Relaxed crystal structures

La2SnO5 (Pnma), relaxed in r2SCANh:
{"group": "Pnma", "cell": {"a": 7.713, "b": 3.886, "c": 16.399}, "sites": [["La", "4c", 0.12, 0.25, 0.0824], ["La", "4c", 0.1325, 0.25, 0.7444], ["Sn", "4c", 0.118, 0.25, 0.4287], ["O", "4c", 0.2818, 0.25, 0.3296], ["O", "4c", 0.3441, 0.25, 0.4958], ["O", "4c", 0.392, 0.25, 0.6718], ["O", "4c", 0.4145, 0.25, 0.9659], ["O", "4c", 0.412, 0.25, 0.1497]]}

Pb3SnTe4 (P4/mmm), relaxed in r2SCANh:
{"group": "P4/mmm", "cell": {"a": 4.583, "c": 12.985}, "sites": [["Pb", "1a", 0, 0, 0], ["Pb", "2h", 0.5, 0.5, 0.2509], ["Sn", "1b", 0, 0, 0.5], ["Te", "1c", 0.5, 0.5, 0], ["Te", "1d", 0.5, 0.5, 0.5], ["Te", "2g", 0, 0, 0.2536]]}

Dy2SnS5 (Pbam), relaxed in r2SCANh:
{"group": "Pbam", "cell": {"a": 7.729, "b": 11.295, "c": 3.787}, "sites": [["Dy", "4g", 0.0259, 0.3267, 0], ["Sn", "2b", 0, 0, 0.5], ["S", "2d", 0, 0.5, 0.5], ["S", "4g", 0.1678, 0.0971, 0], ["S", "4h", 0.1772, 0.8063, 0.5]]}

MgSn2O5 (Cmcm), relaxed in r2SCANh:
{"group": "Cmcm", "cell": {"a": 3.927, "b": 10.28, "c": 10.185}, "sites": [["Mg", "4c", 0, 0.1874, 0.25], ["Sn", "8f", 0, 0.1357, 0.5667], ["O", "4c", 0, 0.775, 0.25], ["O", "8f", 0, 0.0515, 0.1148], ["O", "8f", 0, 0.3062, 0.0638]]}

Sn4GeTe4Se (R3m), relaxed in r2SCANh:
{"group": "R3m", "cell": {"a": 4.362, "c": 56.433}, "sites": [["Sn", "3a", 0, 0, 0], ["Sn", "3a", 0, 0, 0.1938], ["Sn", "3a", 0, 0, 0.4031], ["Sn", "3a", 0, 0, 0.5969], ["Ge", "3a", 0, 0, 0.802], ["Te", "3a", 0, 0, 0.1104], ["Te", "3a", 0, 0, 0.3041], ["Te", "3a", 0, 0, 0.7072], ["Te", "3a", 0, 0, 0.901], ["Se", "3a", 0, 0, 0.503]]}

Pb4SnTeS4 (R3m), relaxed in r2SCANh:
{"group": "R3m", "cell": {"a": 4.275, "c": 52.251}, "sites": [["Pb", "3a", 0, 0, 0], ["Pb", "3a", 0, 0, 0.1942], ["Pb", "3a", 0, 0, 0.3981], ["Pb", "3a", 0, 0, 0.7961], ["Sn", "3a", 0, 0, 0.5902], ["Te", "3a", 0, 0, 0.2936], ["S", "3a", 0, 0, 0.0968], ["S", "3a", 0, 0, 0.4952], ["S", "3a", 0, 0, 0.6985], ["S", "3a", 0, 0, 0.8934]]}

In2Sn3S7 (P21/m), relaxed in r2SCANh:
{"group": "P2_1/m", "cell": {"a": 11.525, "b": 3.781, "c": 13.211, "beta": 105.69}, "sites": [["In", "2e", 0.0196, 0.25, 0.1249], ["In", "2e", 0.9712, 0.25, 0.609], ["Sn", "2e", 0.301, 0.25, -0.0156], ["Sn", "2e", 0.3415, 0.25, 0.7207], ["Sn", "2e", 0.3894, 0.25, 0.389], ["S", "2e", 0.1047, 0.25, 0.8193], ["S", "2e", 0.1558, 0.25, 0.3276], ["S", "2e", 0.5892, 0.25, 0.7334], ["S", "2e", 0.6043, 0.25, 0.1267], ["S", "2e", 0.6188, 0.25, 0.4755], ["S", "2e", 0.8611, 0.25, 0.9395], ["S", "2e", 0.8842, 0.25, 0.4101]]}

Pb4SnTe5 (R-3m), relaxed in r2SCANh:
{"group": "R-3m", "cell": {"a": 4.591, "c": 56.286}, "sites": [["Pb", "6c", 0, 0, 0.2003], ["Pb", "6c", 0, 0, 0.399], ["Sn", "3a", 0, 0, 0], ["Te", "3b", 0, 0, 0.5], ["Te", "6c", 0, 0, 0.0993], ["Te", "6c", 0, 0, 0.3016]]}

Sn(PO4)(OH) (P-1), relaxed in r2SCANh:
{"group": "P-1", "cell": {"a": 5.271, "b": 5.308, "c": 7.477, "alpha": 106.5, "beta": 108.15, "gamma": 98.55}, "sites": [["Sn", "1a", 0, 0, 0], ["Sn", "1h", 0.5, 0.5, 0.5], ["H", "2i", 0.1362, 0.5178, 0.1918], ["P", "2i", 0.4064, 0.0722, 0.7388], ["O", "2i", 0.156, 0.3641, 0.237], ["O", "2i", 0.2683, 0.1512, 0.8901], ["O", "2i", 0.2741, 0.8276, 0.15], ["O", "2i", 0.3206, 0.7638, 0.6352], ["O", "2i", 0.3257, 0.2128, 0.586]]}

Pb4SnS5 (I4/mmm), relaxed in r2SCANh:
{"group": "I4/mmm", "cell": {"a": 4.196, "c": 29.664}, "sites": [["Pb", "4e", 0, 0, 0.1998], ["Pb", "4e", 0, 0, 0.401], ["Sn", "2a", 0, 0, 0], ["S", "2b", 0, 0, 0.5], ["S", "4e", 0, 0, 0.0978], ["S", "4e", 0, 0, 0.2994]]}

CaSnSiO5 (C2/c), relaxed in r2SCANh:
{"group": "C2/c", "cell": {"a": 6.681, "b": 8.879, "c": 7.159, "beta": 113.5}, "sites": [["Ca", "4e", 0, 0.3366, 0.25], ["Sn", "4a", 0, 0, 0], ["Si", "4e", 0, 0.6812, 0.25], ["O", "4e", 0, 0.0869, 0.25], ["O", "8f", 0.1086, 0.213, 0.6277], ["O", "8f", 0.1755, 0.4334, 0.9118]]}
